Relaxed structures from a DFT study of S on As's site in In3AlAs4 (P-43m)

They can include metastable forms and reference structures, such as a clean host or a free molecule. Learned potentials proposed many of the starting structures, and made any amorphous part.

A periodic cell (Al6As23In18S, charge -1), relaxed in r2SCAN+rVV10:
48
Lattice="-5.9727 -5.9727 5.9727 -5.9727 5.9727 5.9727 -5.9727 0 -11.9455" pbc="T T T"
In -8.835 0.018 -8.926
As -7.156 1.578 -7.633
Al -5.947 0.093 -6.053
In -8.892 2.871 -6.089
In -9.412 -2.759 -5.463
S -10.573 -5.178 -4.643
As -7.358 -1.31 -4.586
As -10.52 1.421 -4.552
As -4.48 1.432 -4.548
In -11.468 -2.732 -3.381
In -6 -2.923 -3.036
In -8.924 0.036 -2.954
In -2.939 0.014 -2.957
In -14.925 0.046 -2.904
In -12.049 2.869 -2.92
As -4.559 -1.42 -1.45
As -10.541 -1.294 -1.353
As -7.377 1.477 -1.401
As -10.572 4.476 -1.422
As -13.618 1.582 -1.208
In -8.983 -2.94 -0.032
Al -5.965 0.001 -0.007
Al -12.053 0.089 0.008
In -8.998 2.969 0.023
As -13.348 -1.525 1.373
As -7.389 -1.444 1.421
As -4.492 1.367 1.412
As -7.425 4.55 1.395
As -10.553 1.431 1.459
In -5.974 2.938 2.869
In -11.9 -3.006 2.974
In -5.957 -2.987 3.005
In -14.915 -0.24 2.979
In -8.97 -0.018 2.966
As -13.456 1.446 4.439
As -4.532 4.41 4.448
As -10.512 -1.434 4.543
As -4.545 -1.363 4.517
As -7.444 1.474 4.477
As -7.335 -4.58 4.613
Al -12.006 0.017 5.911
Al -6.024 0.05 5.915
Al -5.994 5.674 5.938
In -8.939 -2.986 5.999
In -9.055 2.926 5.95
As -7.438 -1.345 7.392
As -10.578 1.382 7.404
As -7.482 4.398 7.406

A periodic cell (Al6As23In18S, charge -3), relaxed in r2SCAN+rVV10:
48
Lattice="-5.9727 -5.9727 5.9727 -5.9727 5.9727 5.9727 -5.9727 0 -11.9455" pbc="T T T"
As -7.477 1.419 -7.414
As -10.355 -1.59 -7.23
Al -6.051 -0.061 -6.05
Al -11.912 -0.13 -5.931
In -8.932 3.027 -5.932
In -8.884 -3.567 -5.483
S -11.49 -4.046 -5.449
As -4.664 1.484 -4.683
As -10.513 1.434 -4.554
As -7.405 -1.48 -4.546
As -13.201 -1.583 -4.369
In -3.178 -0.039 -3.213
In -14.826 -0.036 -3.036
In -8.933 0.004 -3.008
In -11.901 3.011 -2.967
In -11.44 -3.575 -2.852
In -5.98 -2.986 -2.931
As -10.429 4.679 -1.554
As -10.479 -1.435 -1.439
As -4.517 -1.428 -1.418
As -13.336 1.427 -1.442
As -7.369 1.438 -1.45
Al -0.242 -0.033 -0.224
In -9.004 3.001 -0.098
In -8.882 -2.935 0.018
Al -11.946 -0.047 -0.016
Al -5.946 0.022 0.004
As -1.444 -1.421 1.44
As -10.524 1.448 1.412
As -4.513 1.453 1.418
As -7.412 4.487 1.406
As -7.324 -1.405 1.487
As -13.474 -1.291 1.522
In -15.084 0.648 2.839
In -11.976 -2.916 2.949
In -3.082 -0.056 3.043
In -8.957 0.025 2.98
In -5.958 2.966 3.017
In -5.924 -2.982 3.12
As -7.636 -4.61 4.287
As -10.468 -1.45 4.572
As -13.3 1.413 4.646
As -7.367 1.379 4.585
In -8.809 -2.979 6.007
Al -11.892 -0.025 6.021
In -8.939 2.954 6
As -10.499 1.424 7.462
As -10.507 -1.401 10.508

A periodic cell (Al6As23In18S, charge -2, atomic moments summing to 0.5 μB), relaxed in r2SCAN+rVV10:
48
Lattice="-5.9727 -5.9727 5.9727 -5.9727 5.9727 5.9727 -5.9727 0 -11.9455" pbc="T T T"
As -7.405 -1.423 -10.51
As -7.44 1.407 -7.41
As -10.369 -1.54 -7.279
Al -6.037 -0.081 -6.03
Al -11.909 -0.112 -5.933
In -8.915 3.023 -5.926
In -8.921 -3.388 -5.636
S -11.421 -4.04 -5.45
As -4.672 1.47 -4.645
As -7.403 -1.5 -4.505
As -10.512 1.431 -4.544
As -13.225 -1.563 -4.39
In -3.167 -0.041 -3.176
In -14.843 -0.041 -3.015
In -8.954 -0.009 -2.994
In -11.902 3.02 -2.955
In -11.556 -3.41 -2.921
As -10.433 4.681 -1.542
As -10.459 -1.467 -1.409
As -16.471 -1.427 -1.437
As -4.523 -1.449 -1.418
As -13.328 1.401 -1.422
As -7.387 1.428 -1.448
Al -0.208 -0.049 -0.222
In -8.983 3.02 -0.085
In -8.871 -2.998 0.032
Al -11.942 -0.066 0.011
Al -5.957 0.004 -0.002
As -10.509 1.445 1.404
As -4.522 1.447 1.406
As -7.405 4.496 1.428
As -7.339 -1.423 1.479
As -13.484 -1.283 1.533
In -15.121 0.634 2.815
In -11.987 -2.913 2.973
In -8.953 0.018 2.976
In -3.054 -0.029 3.009
In -5.963 2.953 3.013
In -5.928 -2.984 3.094
In -11.947 2.935 3.064
As -7.607 -4.614 4.313
As -10.464 -1.447 4.57
As -13.31 1.358 4.643
As -7.368 1.375 4.583
In -8.83 -2.986 5.992
Al -11.879 -0.032 6.037
In -8.934 2.954 5.997
As -10.484 1.423 7.468

A periodic cell (Al6As23In18S, atomic moments summing to 0.5 μB), relaxed in r2SCAN+rVV10:
48
Lattice="-5.9727 -5.9727 5.9727 -5.9727 5.9727 5.9727 -5.9727 0 -11.9455" pbc="T T T"
In -8.955 -0.011 -8.939
As -7.365 1.449 -7.455
In -8.949 -2.992 -6.029
Al -6.027 0.007 -5.971
In -8.959 2.947 -6.019
S -10.437 -4.779 -4.752
As -13.372 -1.457 -4.534
As -7.458 -1.445 -4.523
As -10.525 1.418 -4.547
As -4.56 1.412 -4.536
In -11.771 -2.992 -3.043
In -5.977 -2.954 -2.962
In -9.006 -0.013 -2.951
In -2.985 -0.012 -2.98
In -11.964 2.971 -3.011
In -5.984 2.983 -2.994
As -13.391 1.408 -1.451
As -4.552 -1.405 -1.409
As -7.415 1.434 -1.441
As -10.565 4.549 -1.439
As -10.543 -1.362 -1.334
In -8.999 -2.973 0.015
Al -5.991 0.01 0.004
Al -11.948 0.057 0.043
In -8.968 2.99 -0.014
As -13.381 -1.45 1.385
As -7.416 -1.426 1.431
As -1.422 -1.417 1.419
As -4.539 1.402 1.424
As -7.409 4.551 1.411
As -10.528 1.484 1.463
In -5.981 2.96 2.944
In -5.991 -2.995 2.969
In -14.912 -0.094 2.982
In -8.979 0.002 2.98
As -10.532 -1.434 4.538
As -7.41 1.428 4.529
As -13.434 1.451 4.515
As -4.543 4.497 4.492
As -7.388 -4.552 4.55
As -4.58 -1.444 4.556
Al -11.972 0.018 5.944
Al -5.942 5.904 5.905
In -8.963 -2.992 5.976
Al -6.013 -0.002 5.988
In -8.953 2.994 5.954
As -10.531 1.446 7.377
In -8.977 -0.022 8.916

A periodic cell (Al6As23In18S, charge +1), relaxed in r2SCAN+rVV10:
48
Lattice="-5.9727 -5.9727 5.9727 -5.9727 5.9727 5.9727 -5.9727 0 -11.9455" pbc="T T T"
As -7.371 1.408 -7.413
In -8.91 -2.95 -6.03
Al -11.923 0.022 -5.968
In -8.937 2.975 -5.992
Al -11.876 -5.913 -5.914
Al -5.947 0.007 -5.949
S -10.497 -4.562 -4.548
As -7.395 -1.437 -4.528
As -10.493 1.439 -4.534
As -4.534 1.447 -4.516
As -13.32 4.573 -4.535
In -11.987 -2.933 -2.956
In -8.93 0.024 -2.982
In -2.964 0.004 -2.97
In -11.943 2.98 -2.977
As -16.467 -1.389 -1.386
As -10.475 -1.435 -1.44
As -4.522 -1.415 -1.414
As -13.377 1.399 -1.433
As -7.374 1.439 -1.425
As -10.519 4.56 -1.438
In -8.943 -2.995 0.021
Al -11.909 0.009 -0.004
Al -5.952 0.007 0.021
In -8.917 3.016 -0.015
As -13.363 -1.418 1.396
As -7.388 -1.431 1.435
As -10.482 1.456 1.409
As -7.379 4.571 1.429
As -4.536 1.45 1.458
In -11.939 -2.955 3
In -5.965 -2.997 2.977
In -14.876 -0.034 3.015
In -8.934 0.019 2.973
In -2.975 -0.005 2.977
In -11.895 3.001 2.985
In -5.963 3.028 3.008
As -10.485 -1.413 4.531
As -4.546 -1.429 4.544
As -7.376 1.443 4.541
As -13.356 1.466 4.527
As -7.373 -4.537 4.555
In -8.959 -3.004 5.959
Al -11.922 0.005 5.957
In -8.913 3.013 5.965
As -7.392 -1.428 7.374
As -10.492 1.453 7.379
In -8.971 -0.006 8.932

A periodic cell (Al12As47In36S, charge +1), relaxed in r2SCAN+rVV10:
96
Lattice="5.9727 11.9455 5.9727 5.9727 5.9727 -11.9455 -5.9727 11.9455 -5.9727" pbc="T T T"
Al 0.042 17.953 -17.873
S 1.416 19.338 -16.5
In 2.989 11.954 -14.926
In 3.017 17.891 -14.899
As 1.412 16.5 -13.387
Al 0 11.937 -11.937
Al 5.981 11.955 -11.935
In 2.994 14.941 -11.941
Al 0.009 17.919 -11.925
Al 5.977 17.911 -11.937
In 2.99 20.905 -11.921
Al 5.975 23.879 -11.94
As 4.543 10.512 -10.533
As 1.423 13.383 -10.515
As -1.434 16.495 -10.509
As 4.538 16.503 -10.507
As 1.426 19.354 -10.509
As 7.404 19.353 -10.512
As 4.543 22.468 -10.505
As 7.397 25.319 -10.519
In -0.003 8.962 -8.953
In 8.964 11.987 -8.952
In 5.978 14.944 -8.953
In 5.971 20.902 -8.951
In 2.985 23.901 -8.953
In 5.965 26.861 -8.959
In 5.928 8.999 -8.923
In 2.996 11.961 -8.95
In 0 14.942 -8.942
In 2.985 17.928 -8.945
In 8.973 17.925 -8.942
As 4.559 7.383 -7.407
As 1.435 10.522 -7.405
As 7.431 10.514 -7.414
As -1.436 13.356 -7.385
As 4.562 13.379 -7.397
As 1.429 16.497 -7.388
As 7.409 16.502 -7.396
As 4.548 19.347 -7.389
As 10.547 19.354 -7.369
As 1.432 22.467 -7.401
As 7.403 22.47 -7.404
As 4.549 25.319 -7.389
In 2.989 2.989 -5.973
Al 0.005 5.964 -5.968
In 3.001 8.967 -5.97
Al 0.018 11.945 -5.962
Al 5.986 11.943 -5.973
In 2.997 14.934 -5.972
In -2.955 14.967 -6.011
In 8.982 14.957 -5.97
Al -0.004 17.915 -5.956
Al 5.971 17.913 -5.965
In 2.98 20.899 -5.97
In 8.944 20.896 -5.98
As -1.443 10.527 -4.559
As 7.416 13.388 -4.555
As 1.429 7.409 -4.547
As 4.556 10.524 -4.542
As 1.436 13.381 -4.545
As -1.444 16.486 -4.511
As 4.541 16.494 -4.537
As 10.544 16.525 -4.527
As 1.415 19.36 -4.527
As 7.391 19.354 -4.545
As 4.537 22.462 -4.539
In 2.993 5.987 -2.973
In 0.004 8.969 -2.977
In 5.972 8.961 -2.974
In 2.998 11.955 -2.985
In 0.024 14.932 -2.98
In 5.973 14.927 -2.989
In 2.989 17.929 -2.984
In 8.944 17.922 -2.99
In 0 20.93 -2.961
In 2.98 23.895 -2.998
As 1.411 4.538 -1.426
As -1.422 7.406 -1.421
As 4.547 7.406 -1.409
As 1.436 10.531 -1.433
As -1.427 13.395 -1.425
As 4.555 13.375 -1.423
As 1.438 16.496 -1.427
As 7.403 16.49 -1.433
As 4.555 19.346 -1.421
As -1.412 19.358 -1.41
As 1.442 22.498 -1.398
In 2.99 8.972 0.007
Al 5.977 11.94 0.002
In 2.991 14.929 0.001
In 2.983 20.888 -0.005
As 1.427 7.418 1.428
As 4.547 10.529 1.439
As 7.399 13.381 1.421
As 4.539 16.497 1.434
In 5.963 14.924 2.975

A periodic cell (Al6As23In18S, charge +1), relaxed in HSE06:
48
Lattice="-5.9727 -5.9727 5.9727 -5.9727 5.9727 5.9727 -5.9727 0 -11.9455" pbc="T T T"
As -7.38 -1.406 -10.51
As -7.4 1.403 -7.414
In -8.937 -2.978 -6.012
Al -11.944 0.007 -5.972
Al -5.974 -0.004 -5.956
In -8.966 2.975 -5.989
Al -11.918 -5.94 -5.942
S -10.519 -4.542 -4.549
As -7.411 -1.451 -4.528
As -10.513 1.424 -4.539
As -4.546 1.43 -4.526
In -11.982 -2.97 -2.972
In -8.949 0.011 -2.982
In -2.975 0.003 -2.973
In -11.953 2.983 -2.991
As -16.481 -1.4 -1.409
As -10.495 -1.449 -1.446
As -4.541 -1.419 -1.427
As -13.388 1.402 -1.445
As -7.396 1.437 -1.433
As -10.532 4.558 -1.446
In -8.96 -3.001 0.011
Al -11.931 -0.003 -0.016
Al -5.976 0.003 0.008
In -8.944 3.008 -0.013
As -13.385 -1.424 1.396
As -7.406 -1.437 1.428
As -10.498 1.434 1.407
As -7.398 4.563 1.427
As -4.557 1.435 1.457
In -11.955 -2.97 2.982
In -5.981 -3.007 2.967
In -14.906 -0.026 2.997
In -8.954 0.003 2.979
In -3.003 -0.021 2.987
In -11.914 2.982 2.981
In -5.982 3.016 3.003
As -4.571 -1.455 4.549
As -10.513 -1.426 4.532
As -13.379 1.446 4.524
As -7.398 1.431 4.54
As -7.381 -4.543 4.563
In -8.985 -3.011 5.96
Al -11.942 0.003 5.957
In -8.94 3.007 5.961
As -7.399 -1.457 7.369
As -10.5 1.436 7.383
In -8.963 -0.022 8.927

A periodic cell (Al6As23In18S, net moment 1 μB), relaxed in HSE06:
48
Lattice="-5.9727 -5.9727 5.9727 -5.9727 5.9727 5.9727 -5.9727 0 -11.9455" pbc="T T T"
In -8.95 -0.009 -8.945
As -7.364 1.444 -7.455
In -8.96 -2.998 -6.025
Al -6.028 0.003 -5.968
In -8.951 2.951 -6.021
S -10.436 -4.764 -4.743
As -10.518 1.422 -4.555
As -13.369 -1.46 -4.544
As -7.465 -1.451 -4.523
As -4.56 1.412 -4.536
In -11.778 -2.986 -3.038
In -5.984 -2.954 -2.962
In -9.002 -0.003 -2.955
In -2.986 -0.006 -2.981
In -11.961 2.97 -3.014
In -5.98 2.983 -2.989
As -13.393 1.411 -1.455
As -4.551 -1.412 -1.414
As -7.417 1.438 -1.437
As -10.566 4.549 -1.445
As -10.538 -1.362 -1.342
In -8.997 -2.977 0.013
Al -5.993 0.006 0.003
Al -11.954 0.053 0.044
In -8.975 2.999 -0.018
As -13.384 -1.452 1.401
As -7.422 -1.43 1.434
As -1.42 -1.42 1.416
As -4.539 1.403 1.423
As -7.417 4.546 1.415
As -10.529 1.483 1.461
In -5.987 2.959 2.943
In -5.99 -2.995 2.97
In -14.922 -0.077 2.981
In -8.981 0.004 2.983
As -7.387 -4.553 4.549
As -10.528 -1.435 4.54
As -4.571 -1.445 4.547
As -13.43 1.448 4.516
As -7.413 1.43 4.528
As -4.543 4.493 4.49
Al -11.972 0.013 5.95
Al -5.931 5.915 5.915
In -8.962 -2.996 5.973
Al -6.007 -0.002 5.982
In -8.956 2.991 5.961
As -10.526 1.44 7.384
In -8.972 -0.028 8.918

A periodic cell (Al6As23In18S, charge -1), relaxed in HSE06:
48
Lattice="-5.9727 -5.9727 5.9727 -5.9727 5.9727 5.9727 -5.9727 0 -11.9455" pbc="T T T"
In -8.835 0.023 -8.925
As -7.156 1.588 -7.638
Al -5.958 0.095 -6.053
In -8.886 2.872 -6.089
In -9.411 -2.749 -5.465
S -10.572 -5.181 -4.64
As -7.357 -1.316 -4.581
As -10.518 1.432 -4.553
As -4.486 1.436 -4.551
In -11.468 -2.724 -3.385
In -6.005 -2.929 -3.031
In -8.933 0.031 -2.961
In -2.944 0.017 -2.962
In -14.918 0.047 -2.902
In -12.051 2.867 -2.915
As -4.556 -1.422 -1.452
As -10.535 -1.304 -1.355
As -7.383 1.467 -1.409
As -10.577 4.476 -1.418
As -13.623 1.591 -1.204
In -8.977 -2.943 -0.032
Al -5.964 0.001 -0.006
Al -12.051 0.091 -0.005
In -8.996 2.967 0.017
As -13.344 -1.522 1.37
As -7.392 -1.44 1.426
As -4.49 1.374 1.414
As -7.426 4.547 1.397
As -10.555 1.434 1.454
In -5.975 2.938 2.878
In -11.905 -3.006 2.976
In -5.96 -2.989 3.007
In -14.921 -0.241 2.976
In -8.973 -0.011 2.967
As -13.461 1.437 4.438
As -4.526 4.411 4.448
As -10.512 -1.434 4.542
As -4.543 -1.366 4.51
As -7.439 1.467 4.484
As -7.335 -4.586 4.608
Al -12.004 0.019 5.916
Al -6.016 0.043 5.923
Al -5.993 5.675 5.943
In -8.936 -2.989 5.99
In -9.05 2.926 5.952
As -7.443 -1.35 7.39
As -10.57 1.383 7.411
As -7.483 4.397 7.413

A periodic cell (Al6As23In18S, charge -3), relaxed in HSE06:
48
Lattice="-5.9727 -5.9727 5.9727 -5.9727 5.9727 5.9727 -5.9727 0 -11.9455" pbc="T T T"
As -7.485 1.412 -7.41
As -10.354 -1.588 -7.224
Al -6.047 -0.062 -6.05
Al -11.922 -0.128 -5.941
In -8.938 3.023 -5.93
In -8.866 -3.582 -5.483
S -11.47 -4.048 -5.437
As -4.656 1.479 -4.679
As -10.517 1.426 -4.554
As -7.416 -1.474 -4.548
As -13.192 -1.585 -4.37
In -3.168 -0.036 -3.198
In -14.828 -0.048 -3.042
In -8.935 0.004 -3.002
In -11.901 3.009 -2.972
In -5.986 -2.981 -2.939
In -11.437 -3.592 -2.84
As -10.431 4.675 -1.56
As -13.335 1.413 -1.454
As -10.488 -1.435 -1.447
As -4.521 -1.43 -1.418
As -7.372 1.448 -1.446
Al -0.229 -0.025 -0.217
In -9.01 3.006 -0.095
In -8.894 -2.933 0.008
Al -11.946 -0.048 -0.012
Al -5.952 0.022 0.008
As -1.448 -1.422 1.438
As -10.523 1.448 1.419
As -4.505 1.455 1.412
As -7.414 4.491 1.403
As -7.338 -1.411 1.485
As -13.483 -1.293 1.517
In -11.983 -2.919 2.938
In -15.068 0.651 2.851
In -3.084 -0.061 3.042
In -8.958 0.022 2.986
In -5.954 2.97 3.004
In -5.921 -2.97 3.119
As -7.624 -4.599 4.299
As -10.477 -1.459 4.563
As -7.37 1.396 4.575
As -13.292 1.424 4.652
In -8.809 -2.966 6.007
Al -11.887 -0.023 6.021
In -8.945 2.955 6.003
As -10.5 1.428 7.472
As -10.507 -1.405 10.503

A periodic cell (Al6As23In18S, charge -2, net moment 1 μB), relaxed in HSE06:
48
Lattice="-5.9727 -5.9727 5.9727 -5.9727 5.9727 5.9727 -5.9727 0 -11.9455" pbc="T T T"
As -7.444 1.401 -7.408
As -10.373 -1.541 -7.276
Al -6.032 -0.082 -6.029
Al -11.915 -0.108 -5.937
In -8.917 3.023 -5.925
In -8.915 -3.387 -5.648
S -11.404 -4.047 -5.44
As -4.663 1.466 -4.643
As -7.41 -1.497 -4.506
As -10.511 1.429 -4.544
As -13.22 -1.568 -4.394
In -3.16 -0.039 -3.166
In -14.842 -0.053 -3.017
In -8.951 -0.006 -2.99
In -11.899 3.019 -2.956
In -11.56 -3.413 -2.916
As -10.431 4.679 -1.546
As -10.463 -1.463 -1.417
As -16.473 -1.433 -1.441
As -4.529 -1.449 -1.421
As -13.326 1.393 -1.43
As -7.386 1.438 -1.446
Al -0.201 -0.044 -0.216
In -8.99 3.02 -0.082
In -8.881 -2.993 0.026
Al -11.941 -0.067 0.015
Al -5.96 0.005 0.001
As -1.433 -1.429 1.434
As -10.508 1.444 1.411
As -4.516 1.447 1.408
As -7.41 4.498 1.422
As -7.348 -1.426 1.478
As -13.489 -1.284 1.532
In -15.11 0.637 2.829
In -11.989 -2.913 2.963
In -8.954 0.014 2.982
In -3.052 -0.038 3.01
In -5.964 2.956 3.003
In -5.927 -2.981 3.093
In -11.952 2.938 3.057
As -7.599 -4.606 4.322
As -10.472 -1.452 4.565
As -13.305 1.368 4.649
As -7.371 1.386 4.577
In -8.834 -2.981 5.992
Al -11.877 -0.029 6.038
In -8.94 2.954 5.997
As -10.479 1.423 7.475

A periodic cell (Al6As23In18S, charge +1), relaxed in DD-RSH-CAM:
48
Lattice="-5.9727 -5.9727 5.9727 -5.9727 5.9727 5.9727 -5.9727 0 -11.9455" pbc="T T T"
As -7.38 -1.406 -10.51
As -7.4 1.403 -7.414
In -8.937 -2.978 -6.012
Al -11.944 0.007 -5.972
Al -5.974 -0.004 -5.956
In -8.966 2.975 -5.989
Al -11.918 -5.94 -5.942
S -10.519 -4.542 -4.549
As -7.411 -1.451 -4.528
As -10.513 1.424 -4.539
As -4.546 1.43 -4.526
In -11.982 -2.97 -2.972
In -8.949 0.011 -2.982
In -2.975 0.003 -2.973
In -11.953 2.983 -2.991
As -16.481 -1.4 -1.409
As -10.495 -1.449 -1.446
As -4.541 -1.419 -1.427
As -13.388 1.402 -1.445
As -7.396 1.437 -1.433
As -10.532 4.558 -1.446
In -8.96 -3.001 0.011
Al -11.931 -0.003 -0.016
Al -5.976 0.003 0.008
In -8.944 3.008 -0.013
As -13.385 -1.424 1.396
As -7.406 -1.437 1.428
As -10.498 1.434 1.407
As -7.398 4.563 1.427
As -4.557 1.435 1.457
In -11.955 -2.97 2.982
In -5.981 -3.007 2.967
In -14.906 -0.026 2.997
In -8.954 0.003 2.979
In -3.003 -0.021 2.987
In -11.914 2.982 2.981
In -5.982 3.016 3.003
As -4.571 -1.455 4.549
As -10.513 -1.426 4.532
As -13.379 1.446 4.524
As -7.398 1.431 4.54
As -7.381 -4.543 4.563
In -8.985 -3.011 5.96
Al -11.942 0.003 5.957
In -8.94 3.007 5.961
As -7.399 -1.457 7.369
As -10.5 1.436 7.383
In -8.963 -0.022 8.927

A periodic cell (Al6As23In18S, net moment 1 μB), relaxed in DD-RSH-CAM:
48
Lattice="-5.9727 -5.9727 5.9727 -5.9727 5.9727 5.9727 -5.9727 0 -11.9455" pbc="T T T"
In -8.949 -0.01 -8.945
As -7.353 1.446 -7.46
In -8.968 -3.002 -6.015
Al -6.028 0.004 -5.969
In -8.948 2.951 -6.024
S -10.449 -4.757 -4.734
As -10.518 1.419 -4.56
As -13.361 -1.464 -4.543
As -7.462 -1.449 -4.528
As -4.563 1.409 -4.537
In -11.769 -2.987 -3.043
In -5.982 -2.954 -2.963
In -9.003 -0.007 -2.958
In -2.984 -0.005 -2.98
In -11.962 2.969 -3.014
In -5.981 2.984 -2.989
As -4.553 -1.409 -1.411
As -13.394 1.41 -1.45
As -7.417 1.434 -1.437
As -10.57 4.553 -1.444
As -10.544 -1.366 -1.342
In -8.997 -2.98 0.012
Al -5.994 0.007 0.002
Al -11.957 0.052 0.042
In -8.975 3.001 -0.02
As -13.384 -1.448 1.398
As -7.42 -1.427 1.43
As -1.417 -1.416 1.414
As -4.542 1.399 1.421
As -7.414 4.549 1.412
As -10.532 1.48 1.455
In -5.986 2.959 2.944
In -5.989 -2.995 2.969
In -14.928 -0.071 2.977
In -8.982 0.005 2.983
As -10.531 -1.432 4.544
As -13.427 1.444 4.516
As -7.409 1.425 4.532
As -4.546 4.497 4.494
As -7.382 -4.556 4.554
As -4.573 -1.443 4.551
Al -11.973 0.015 5.95
Al -5.93 5.918 5.919
In -8.962 -2.998 5.973
Al -6.005 -0.004 5.984
In -8.954 2.992 5.961
As -10.527 1.437 7.382
In -8.969 -0.03 8.918

A periodic cell (Al6As23In18S, charge -1), relaxed in DD-RSH-CAM:
48
Lattice="-5.9727 -5.9727 5.9727 -5.9727 5.9727 5.9727 -5.9727 0 -11.9455" pbc="T T T"
In -8.831 0.025 -8.921
As -7.148 1.592 -7.639
Al -5.957 0.099 -6.056
In -8.886 2.87 -6.09
In -9.406 -2.757 -5.466
S -10.576 -5.172 -4.641
As -7.354 -1.313 -4.592
As -10.52 1.427 -4.555
As -4.486 1.433 -4.554
In -11.468 -2.733 -3.381
In -6.007 -2.928 -3.034
In -8.934 0.025 -2.962
In -2.941 0.02 -2.959
In -14.916 0.05 -2.899
In -12.052 2.865 -2.914
As -4.559 -1.419 -1.45
As -10.545 -1.302 -1.352
As -7.382 1.464 -1.407
As -10.582 4.479 -1.417
As -13.626 1.596 -1.197
In -8.979 -2.942 -0.035
Al -5.964 0.002 -0.007
Al -12.056 0.094 -0.005
In -8.998 2.968 0.017
As -13.343 -1.52 1.366
As -7.389 -1.439 1.422
As -4.49 1.368 1.413
As -7.424 4.552 1.394
As -10.559 1.43 1.452
In -5.974 2.938 2.875
In -11.905 -3.006 2.975
In -5.958 -2.989 3.008
In -14.927 -0.238 2.971
In -8.972 -0.012 2.967
As -13.462 1.436 4.436
As -10.514 -1.431 4.546
As -4.541 -1.366 4.514
As -7.435 1.465 4.487
As -4.527 4.413 4.451
As -7.328 -4.588 4.616
Al -12.007 0.021 5.913
Al -6.015 0.04 5.923
Al -5.99 5.675 5.946
In -8.935 -2.989 5.992
In -9.053 2.924 5.952
As -7.439 -1.35 7.392
As -10.573 1.377 7.409
As -7.481 4.399 7.412

A periodic cell (Al6As23In18S, charge -3), relaxed in DD-RSH-CAM:
48
Lattice="-5.9727 -5.9727 5.9727 -5.9727 5.9727 5.9727 -5.9727 0 -11.9455" pbc="T T T"
As -7.485 1.415 -7.412
As -10.347 -1.588 -7.214
Al -6.05 -0.062 -6.057
Al -11.92 -0.133 -5.939
In -8.937 3.024 -5.927
In -8.872 -3.578 -5.485
S -11.472 -4.046 -5.439
As -4.663 1.479 -4.688
As -7.416 -1.473 -4.557
As -10.521 1.423 -4.559
As -13.181 -1.586 -4.363
In -3.175 -0.04 -3.204
In -14.826 -0.048 -3.041
In -8.936 0.004 -3.004
In -11.899 3.01 -2.971
In -5.99 -2.982 -2.94
In -11.44 -3.587 -2.845
As -10.429 4.682 -1.561
As -13.335 1.416 -1.452
As -10.496 -1.432 -1.447
As -4.524 -1.43 -1.414
As -7.369 1.444 -1.444
Al -0.229 -0.023 -0.216
In -9.011 3.004 -0.097
In -8.894 -2.933 0.006
Al -11.951 -0.047 -0.013
Al -5.95 0.022 0.009
As -1.442 -1.418 1.439
As -10.528 1.445 1.415
As -4.506 1.456 1.408
As -7.411 4.49 1.401
As -7.332 -1.41 1.484
As -13.484 -1.287 1.52
In -15.07 0.647 2.849
In -11.983 -2.919 2.938
In -3.085 -0.061 3.042
In -8.959 0.022 2.985
In -5.953 2.97 3.007
In -5.918 -2.969 3.125
As -7.624 -4.604 4.298
As -10.477 -1.459 4.568
As -7.365 1.39 4.58
As -13.292 1.414 4.654
In -8.802 -2.965 6.009
Al -11.885 -0.026 6.023
In -8.942 2.955 6.004
As -10.503 1.426 7.472
As -10.507 -1.4 10.509

A periodic cell (Al6As23In18S, charge -2, net moment 1 μB), relaxed in DD-RSH-CAM:
48
Lattice="-5.9727 -5.9727 5.9727 -5.9727 5.9727 5.9727 -5.9727 0 -11.9455" pbc="T T T"
As -7.4 -1.425 -10.511
As -7.442 1.403 -7.409
As -10.368 -1.541 -7.267
Al -6.034 -0.083 -6.035
Al -11.914 -0.112 -5.935
In -8.916 3.023 -5.923
In -8.919 -3.388 -5.644
S -11.407 -4.047 -5.442
As -4.672 1.467 -4.652
As -7.408 -1.495 -4.514
As -10.515 1.427 -4.548
As -13.211 -1.569 -4.389
In -3.167 -0.042 -3.173
In -14.84 -0.052 -3.016
In -8.952 -0.007 -2.992
In -11.897 3.02 -2.955
In -11.557 -3.413 -2.92
As -10.428 4.687 -1.549
As -10.471 -1.461 -1.415
As -16.472 -1.429 -1.436
As -4.532 -1.449 -1.418
As -13.325 1.395 -1.426
As -7.383 1.434 -1.445
Al -0.2 -0.042 -0.215
In -8.99 3.021 -0.086
In -8.88 -2.993 0.023
Al -11.945 -0.067 0.016
Al -5.959 0.006 0.002
As -10.512 1.442 1.407
As -4.517 1.447 1.404
As -7.407 4.498 1.42
As -7.344 -1.425 1.477
As -13.492 -1.276 1.535
In -15.113 0.637 2.824
In -11.99 -2.911 2.963
In -8.954 0.015 2.981
In -3.052 -0.037 3.01
In -5.963 2.956 3.006
In -5.925 -2.98 3.098
In -11.956 2.936 3.057
As -7.6 -4.611 4.321
As -10.471 -1.451 4.569
As -13.307 1.356 4.649
As -7.367 1.381 4.582
In -8.828 -2.98 5.994
Al -11.875 -0.032 6.039
In -8.938 2.954 5.998
As -10.483 1.421 7.475
